Relaxed crystal structures

Lu2CCl2 (P-3m1), relaxed in r2SCAN+D4:
{"group": "P-3m1", "cell": {"a": 3.584, "c": 9.162}, "sites": [["Lu", "2d", "1/3", "2/3", 0.1408], ["C", "1a", 0, 0, 0], ["Cl", "2d", "1/3", "2/3", 0.6714]]}

Lu2CI2 (P-3m1), relaxed in r2SCAN+D4:
{"group": "P-3m1", "cell": {"a": 3.767, "c": 10.407}, "sites": [["Lu", "2d", "1/3", "2/3", 0.1203], ["C", "1a", 0, 0, 0], ["I", "2d", "1/3", "2/3", 0.6763]]}

LiLuC (F-43m), relaxed in r2SCAN+D4:
{"group": "F-43m", "cell": {"a": 5.499}, "sites": [["Lu", "4a", 0, 0, 0], ["Li", "4b", 0.5, 0.5, 0.5], ["C", "4c", 0.25, 0.25, 0.25]]}

LiLuC (Pnma), relaxed in r2SCAN+D4:
{"group": "Pnma", "cell": {"a": 8.127, "b": 3.834, "c": 5.551}, "sites": [["Lu", "4c", 0.1546, 0.25, 0.0217], ["Li", "4c", 0.0666, 0.25, 0.5477], ["C", "4c", 0.389, 0.25, 0.2749]]}

Lu2C3Cl2 (I4/mmm), relaxed in r2SCAN+D4:
{"group": "I4/mmm", "cell": {"a": 3.42, "c": 23.024}, "sites": [["C", "2a", 0, 0, 0], ["C", "4e", 0, 0, 0.0576], ["Lu", "4e", 0, 0, 0.4127], ["Cl", "4e", 0, 0, 0.3119]]}

Lu2C3Cl2 (P-3m1), relaxed in r2SCAN+D4:
{"group": "P-3m1", "cell": {"a": 3.696, "c": 11.095}, "sites": [["C", "1a", 0, 0, 0], ["C", "2c", 0, 0, 0.1184], ["Lu", "2d", "1/3", "2/3", 0.2052], ["Cl", "2d", "1/3", "2/3", 0.6408]]}

LaLuCCl2 (P3m1), relaxed in r2SCAN+D4:
{"group": "P3m1", "cell": {"a": 3.785, "c": 9.371}, "sites": [["C", "1a", 0, 0, 0], ["Lu", "1b", "1/3", "2/3", 0.1369], ["La", "1c", "2/3", "1/3", 0.8417], ["Cl", "1c", "2/3", "1/3", 0.3095], ["Cl", "1b", "1/3", "2/3", 0.6355]]}

LuZnCCl (P-3m1), relaxed in r2SCAN+D4:
{"group": "P-3m1", "cell": {"a": 3.579, "c": 12.049}, "sites": [["Lu", "2c", 0, 0, 0.2262], ["Zn", "2d", "1/3", "2/3", 0.9385], ["C", "2d", "1/3", "2/3", 0.1258], ["Cl", "2d", "1/3", "2/3", 0.6295]]}

LuCdCI (P-3m1), relaxed in r2SCAN+D4:
{"group": "P-3m1", "cell": {"a": 3.831, "c": 13.809}, "sites": [["Lu", "2c", 0, 0, 0.2146], ["Cd", "2d", "1/3", "2/3", 0.9355], ["C", "2d", "1/3", "2/3", 0.1369], ["I", "2d", "1/3", "2/3", 0.6327]]}

LuZnGaC2 (P3m1), relaxed in r2SCAN+D4:
{"group": "P3m1", "cell": {"a": 3.484, "c": 5.887}, "sites": [["Lu", "1a", 0, 0, 0], ["C", "1b", "1/3", "2/3", 0.2387], ["C", "1c", "2/3", "1/3", 0.7341], ["Zn", "1c", "2/3", "1/3", 0.3398], ["Ga", "1b", "1/3", "2/3", 0.6186]]}

LuCdCBr (P-3m1), relaxed in r2SCAN+D4:
{"group": "P-3m1", "cell": {"a": 3.745, "c": 13.169}, "sites": [["Lu", "2c", 0, 0, 0.2315], ["Cd", "2d", "1/3", "2/3", 0.9298], ["C", "2d", "1/3", "2/3", 0.1479], ["Br", "2d", "1/3", "2/3", 0.6258]]}

LuCdCCl (P-3m1), relaxed in r2SCAN+rVV10:
{"group": "P-3m1", "cell": {"a": 3.699, "c": 12.545}, "sites": [["Lu", "2c", 0, 0, 0.2461], ["Cd", "2d", "1/3", "2/3", 0.9253], ["C", "2d", "1/3", "2/3", 0.1572], ["Cl", "2d", "1/3", "2/3", 0.6186]]}

LuCdCCl (P-3m1), relaxed in r2SCAN+D4:
{"group": "P-3m1", "cell": {"a": 3.703, "c": 12.671}, "sites": [["Lu", "2c", 0, 0, 0.2442], ["Cd", "2d", "1/3", "2/3", 0.9257], ["C", "2d", "1/3", "2/3", 0.1561], ["Cl", "2d", "1/3", "2/3", 0.6218]]}
